Relaxed surfaces of ZrAl4C4 (P-3m1)

Miller indices refer to the conventional cell with roughly a = 3.4 Å, c = 22.1 Å. A slab's termination, or an adsorbate's site, needn't be the most stable one. Unless it was free, the lattice is the bulk crystal's, which may come from another functional.

A (0001) slab with N added as an adsorbate (Al24C24NZr6), relaxed in RPBE with the first 42 atoms held:
55
Lattice="0 5.8402 0 -5.0577 2.9201 0 0 0 35.3447" pbc="T T F"
Al 0 0 6.358
Al -1.686 2.92 6.358
Al -3.372 5.84 6.358
C -1.686 0.973 6.565
C -3.372 3.893 6.565
C 0 3.893 6.565
Al -1.686 0.973 8.535
Al -3.372 3.893 8.535
Al 0 3.893 8.535
C 0 0 9.548
C -1.686 2.92 9.548
C -3.372 5.84 9.548
Al -3.372 1.947 10.557
Al 0 1.947 10.557
Al -1.686 4.867 10.557
C -3.372 1.947 12.498
C 0 1.947 12.498
C -1.686 4.867 12.498
Al 0 0 12.846
Al -1.686 2.92 12.846
Al -3.372 5.84 12.846
Al -3.372 1.947 14.719
Al 0 1.947 14.719
Al -1.686 4.867 14.719
C 0 0 15.028
C -1.686 2.92 15.028
C -3.372 5.84 15.028
Al 0 0 16.991
Al -1.686 2.92 16.991
Al -3.372 5.84 16.991
C -3.372 1.947 17.888
C 0 1.947 17.888
C -1.686 4.867 17.888
Zr -1.686 0.973 19.298
Zr -3.372 3.893 19.298
Zr 0 3.893 19.298
C 0 0 20.657
C -1.686 2.92 20.657
C -3.372 5.84 20.657
Zr -3.372 1.947 22.015
Zr 0 1.947 22.015
Zr -1.686 4.867 22.015
C -3.372 3.881 23.443
C -5.047 6.82 23.443
C -1.69 0.976 23.558
Al -5.042 2.911 24.27
Al -1.671 2.982 24.33
Al -3.418 5.797 24.33
C -0.082 0.048 26.254
C -1.676 2.971 26.343
C -3.411 5.807 26.343
Al -1.843 1.064 26.369
Al -3.309 3.92 26.726
Al -5.049 6.745 26.726
N -4.592 2.651 27.488

A (0001) slab with N added as an adsorbate (Al24C24NZr6), relaxed in RPBE with the first 42 atoms held:
55
Lattice="0 5.8402 0 -5.0577 2.9201 0 0 0 35.3447" pbc="T T F"
Al -1.686 0.973 6.338
Al -3.372 3.893 6.338
Al 0 3.893 6.338
C 0 0 6.525
C -1.686 2.92 6.525
C -3.372 5.84 6.525
Al 0 0 8.516
Al -1.686 2.92 8.516
Al -3.372 5.84 8.516
C -1.686 0.973 9.419
C -3.372 3.893 9.419
C 0 3.893 9.419
Zr -3.372 1.947 10.829
Zr 0 1.947 10.829
Zr -1.686 4.867 10.829
C 0 0 12.188
C -1.686 2.92 12.188
C -3.372 5.84 12.188
Zr -1.686 0.973 13.546
Zr -3.372 3.893 13.546
Zr 0 3.893 13.546
C -3.372 1.947 14.957
C 0 1.947 14.957
C -1.686 4.867 14.957
Al 0 0 15.853
Al -1.686 2.92 15.853
Al -3.372 5.84 15.853
C 0 0 17.816
C -1.686 2.92 17.816
C -3.372 5.84 17.816
Al -3.372 1.947 18.126
Al 0 1.947 18.126
Al -1.686 4.867 18.126
Al 0 0 19.999
Al -1.686 2.92 19.999
Al -3.372 5.84 19.999
C -3.372 1.947 20.347
C 0 1.947 20.347
C -1.686 4.867 20.347
Al -3.372 1.947 22.287
Al 0 1.947 22.287
Al -1.686 4.867 22.287
C -1.687 2.925 23.298
C -3.377 5.839 23.298
C -5.056 2.919 23.357
Al -1.692 0.977 24.248
Al -0.001 3.834 24.339
Al -3.321 3.924 24.339
C -1.579 0.912 26.148
C -3.294 3.887 26.33
C -5.013 6.75 26.33
Al -4.893 2.825 26.484
Al -1.642 2.914 26.714
Al -3.345 5.805 26.714
N -2.029 1.172 27.493

A (0001) slab with N added as an adsorbate (Al24C24NZr6), relaxed in RPBE with the first 42 atoms held:
55
Lattice="0 5.8402 0 -5.0577 2.9201 0 0 0 35.3447" pbc="T T F"
Al -1.686 0.973 6.338
Al -3.372 3.893 6.338
Al 0 3.893 6.338
C 0 0 6.525
C -1.686 2.92 6.525
C -3.372 5.84 6.525
Al 0 0 8.516
Al -1.686 2.92 8.516
Al -3.372 5.84 8.516
C -1.686 0.973 9.419
C -3.372 3.893 9.419
C 0 3.893 9.419
Zr -3.372 1.947 10.829
Zr 0 1.947 10.829
Zr -1.686 4.867 10.829
C 0 0 12.188
C -1.686 2.92 12.188
C -3.372 5.84 12.188
Zr -1.686 0.973 13.546
Zr -3.372 3.893 13.546
Zr 0 3.893 13.546
C -3.372 1.947 14.957
C 0 1.947 14.957
C -1.686 4.867 14.957
Al 0 0 15.853
Al -1.686 2.92 15.853
Al -3.372 5.84 15.853
C 0 0 17.816
C -1.686 2.92 17.816
C -3.372 5.84 17.816
Al -3.372 1.947 18.126
Al 0 1.947 18.126
Al -1.686 4.867 18.126
Al 0 0 19.999
Al -1.686 2.92 19.999
Al -3.372 5.84 19.999
C -3.372 1.947 20.347
C 0 1.947 20.347
C -1.686 4.867 20.347
Al -3.372 1.947 22.287
Al 0 1.947 22.287
Al -1.686 4.867 22.287
C -1.672 2.912 23.303
C -0.014 5.832 23.305
C -3.372 5.856 23.303
Al -3.371 3.894 24.17
Al -0.001 3.892 24.384
Al -1.688 6.813 24.384
C -3.378 3.89 26.018
C -0.005 3.89 26.412
C -1.692 6.811 26.412
Al -1.688 2.915 26.726
Al -3.377 5.841 26.726
Al -0.008 5.835 26.725
N -3.37 3.895 27.461
